Relaxed surfaces of FeWO4 (P2/c)

Miller indices refer to the conventional cell with roughly a = 4.7 Å, b = 5.7 Å, c = 5.0 Å, beta = 89.9°. A slab's termination, or an adsorbate's site, needn't be the most stable one. Unless it was free, the lattice is the bulk crystal's, which may come from another functional.

A (010) slab with O added as an adsorbate (Fe8O33W8), relaxed in r2SCAN+U with the first 16 atoms held:
49
Lattice="4.9952 0 0 0.0247 9.5261 0 0 0 24.6938" pbc="T T F"
O 2.855 1.161 6.121
O 4.631 3.637 6.107
O 2.868 5.924 6.12
O 4.644 8.4 6.107
Fe 1.248 2.402 6.563
Fe 1.262 7.165 6.56
W 3.747 0.018 7.161
W 3.76 4.782 7.161
O 0.282 1.045 7.642
O 0.295 5.809 7.642
O 2.221 3.751 7.655
O 2.233 8.513 7.655
O 4.698 3.762 8.836
O 4.709 8.525 8.836
O 2.811 1.015 8.865
O 2.824 5.778 8.866
W 1.251 4.757 9.287
W 1.268 9.508 9.289
Fe 3.735 2.36 10.103
Fe 3.745 7.124 10.112
O 0.514 1.206 10.366
O 1.957 3.558 10.419
O 0.522 5.972 10.375
O 1.974 8.321 10.432
O 3.037 1.219 11.837
O 4.433 3.556 11.772
O 3.007 5.979 11.82
O 4.484 8.326 11.767
Fe 1.241 2.368 12.055
Fe 1.247 7.128 12.099
W 3.797 0.01 12.911
W 3.701 4.738 12.904
O 0.377 1.016 13.297
O 2.142 3.775 13.318
O 0.29 5.764 13.321
O 2.257 8.555 13.358
O 2.75 5.82 14.544
O 4.776 8.519 14.534
O 2.874 1.089 14.599
O 4.619 3.728 14.565
W 1.313 0.009 15.01
W 1.202 4.814 15
Fe 3.758 7.173 15.651
Fe 3.757 2.422 15.773
O 0.449 1.184 16.001
O 2.041 3.627 15.999
O 0.331 5.943 16.063
O 2.184 8.396 16.084
O 3.838 2.545 17.565
